Relaxed structures from a DFT study of gaseous GeH(vinyl); name: hydrido(vinyl)germanium

They can include metastable forms and fragments. An ion may have rearranged or come apart. Learned potentials proposed many of the starting structures.

The neutral form of GeH(vinyl) (2 C, 1 Ge and 4 H atoms, singlet), relaxed in ωB97X-D3(BJ):
7
pbc="F F F"
Ge -1.422 -0.346 -1.086
H -0.872 -1.349 -2.194
C 0.279 0.619 0.957
C 0.274 -0.174 -0.119
H 1.166 0.785 1.567
H -0.621 1.143 1.274
H 1.196 -0.677 -0.399

The cation of GeH(vinyl) (2 C, 1 Ge and 4 H atoms, charge +1, doublet), relaxed in ωB97X-D3(BJ):
7
pbc="F F F"
Ge -0.638 1.158 -1.312
H -1.154 -1.105 0.079
C 0.346 0.393 0.516
C -0.184 -0.688 -0.182
H 1.392 0.673 0.411
H -0.197 0.852 1.34
H 0.434 -1.283 -0.851

The anion of GeH(vinyl) (2 C, 1 Ge and 4 H atoms, charge -1, doublet), relaxed in ωB97X-D3(BJ):
7
pbc="F F F"
Ge -0.138 -2.042 0.044
H -1.665 -1.522 0.162
C 0.002 0.978 -0.018
C 0.627 -0.214 -0.046
H -1.082 1.037 0.064
H 0.537 1.929 -0.075
H 1.719 -0.166 -0.131
